Relaxed surfaces of MgAl2Te4 (I-4)

Miller indices refer to the conventional cell with roughly a = 6.1 Å, c = 11.9 Å. A slab's termination, or an adsorbate's site, needn't be the most stable one. Unless it was free, the lattice is the bulk crystal's, which may come from another functional.

A (101) slab (6 Al, 3 Mg and 12 Te atoms), relaxed in r2SCAN+rVV10 with the first 7 atoms held:
21
Lattice="6.1941 0 0 -3.0971 6.6439 0 0 0 29.36" pbc="T T F"
Te 1.525 5.949 12.64
Mg 3.097 3.756 13.375
Te 1.424 1.611 14.021
Al 0 6.357 14.745
Te -1.525 4.39 15.599
Al 0 2.313 16.115
Te 4.77 0.189 16.72
Te 4.445 2.159 7.02
Mg 5.844 0.312 8.338
Te 1.45 4.514 8.543
Al 3.2 2.618 9.163
Te 1.655 0.69 10.204
Al -0.013 5.177 10.596
Te -1.428 3.092 11.279
Te 1.502 3.054 18.174
Mg 3.14 0.932 18.825
Te -1.54 5.323 19.465
Al 0.054 3.363 20.321
Al 2.724 5.793 21.048
Te 4.644 1.44 21.197
Te 1.55 3.979 22.355

A (100) slab (8 Al, 4 Mg and 16 Te atoms), relaxed in r2SCAN+rVV10:
28
Lattice="6.1941 0 0 0 11.7557 0 0 0 26.9564" pbc="T T F"
Te 4.399 1.37 6.97
Te 1.576 4.464 7.221
Al 3.129 2.855 8.56
Mg 5.808 0.506 9.038
Al 0.384 5.389 9.209
Te 1.487 7.516 10.217
Te 4.631 4.239 10.36
Te 4.541 10.157 10.389
Te 1.647 1.655 10.479
Mg 3.1 5.95 11.934
Al 3.063 11.736 11.9
Al 6.179 8.831 11.968
Te 4.61 1.584 13.325
Te 1.429 4.299 13.479
Te 1.668 10.177 13.477
Te 4.681 7.462 13.632
Mg 6.191 0.072 15.023
Al 3.112 2.953 14.988
Al 0.034 5.858 15.057
Te 1.45 7.533 16.478
Te 4.75 4.279 16.567
Te 4.66 10.117 16.597
Te 1.61 1.638 16.739
Al 2.713 11.267 17.748
Mg 3.483 6.384 17.919
Al 6.162 8.733 18.396
Te 1.521 10.342 19.736
Te 4.892 7.248 19.986

A (101) slab (6 Al, 3 Mg and 12 Te atoms), relaxed in r2SCAN+rVV10 with the first 9 atoms held:
21
Lattice="6.1941 0 0 -3.0971 6.6439 0 0 0 30.1137" pbc="T T F"
Mg 3.097 3.756 11.994
Te 1.424 1.611 12.64
Al 0 6.357 13.364
Te -1.525 4.39 14.218
Al 0 2.313 14.734
Te 4.77 0.189 15.338
Te 1.525 3.062 16.738
Mg 3.097 0.869 17.474
Te -1.673 5.367 18.12
Te 1.548 4.619 7.244
Te 1.465 0.509 8.456
Al 2.68 2.716 8.464
Al -0.037 5.251 9.186
Te -1.389 3.044 9.918
Te 1.492 5.927 11.285
Al 0.078 3.548 18.847
Te 4.737 1.466 19.637
Al 3.223 6.02 20.31
Te 1.574 4.031 20.944
Mg 0.185 6.379 21.367
Te 0.997 0.087 22.596

A (211) slab (8 Al, 4 Mg and 16 Te atoms), relaxed in r2SCAN+rVV10 with the first 10 atoms held:
28
Lattice="7.3303 0 0 -0.5208 11.4103 0 0 0 24.9154" pbc="T T F"
Te 6.036 3.271 10.778
Al 6.809 9.729 11.204
Te 4.283 10.365 11.546
Al 5.761 5.645 11.878
Te 3.334 6.539 12.363
Mg 4.713 1.562 12.552
Te 2.062 2.407 12.827
Te 0.802 9.757 13.475
Al 2.096 4.805 13.901
Te 6.9 5.441 14.242
Te 4.625 0.758 7.566
Te 3.337 8.325 7.877
Te 2.169 4.102 8.336
Mg 5.654 9.774 8.419
Al 4.215 2.903 8.976
Al 2.881 10.496 9.191
Te 0.438 11.384 9.437
Mg 2.373 6.44 9.746
Te 6.915 7.324 10.109
Al 1.057 0.718 14.606
Te 5.93 1.623 15.107
Mg -0.358 8.023 15.401
Te 4.279 8.763 15.571
Al 3.784 11.219 15.967
Te 3.272 4.707 16.209
Al 2.621 7.088 16.743
Te 2.161 0.67 16.942
Te 0.64 7.939 17.925

A (102) slab (10 Al, 5 Mg and 20 Te atoms), relaxed in r2SCAN+rVV10 with the first 7 atoms held:
35
Lattice="6.1941 0 0 0 17.0782 0 0 0 23.1341" pbc="T T F"
Te 1.673 3.64 11.424
Al 3.097 5.845 11.532
Al 3.097 10.115 11.532
Te 1.424 12.145 11.456
Mg 3.097 14.385 11.532
Te 1.525 16.697 11.54
Te 1.572 7.978 11.71
Te 1.788 12.474 6.653
Te 1.217 3.993 7.032
Te 1.478 8.246 6.989
Te 1.446 16.598 7.21
Mg 2.714 1.962 7.815
Al 2.616 10.291 7.761
Al 2.805 14.465 7.78
Al 0.063 3.9 9.281
Te 4.485 5.847 9.305
Mg 0.033 8.056 9.293
Te 4.86 14.345 9.313
Te 4.604 10.439 9.409
Al 6.155 16.649 9.424
Te 4.719 1.71 9.653
Te 4.627 1.372 13.492
Te 4.756 9.959 13.549
Mg 6.185 3.656 13.639
Te 4.692 5.991 13.657
Al 0.017 16.286 13.7
Al 0.047 12.166 13.774
Te 4.601 14.263 13.877
Al 2.691 1.342 15.126
Mg 2.623 9.91 15.343
Al 2.788 5.803 15.371
Te 1.512 16.326 15.823
Te 1.607 3.54 15.987
Te 1.289 12.14 15.96
Te 1.726 7.633 16.602
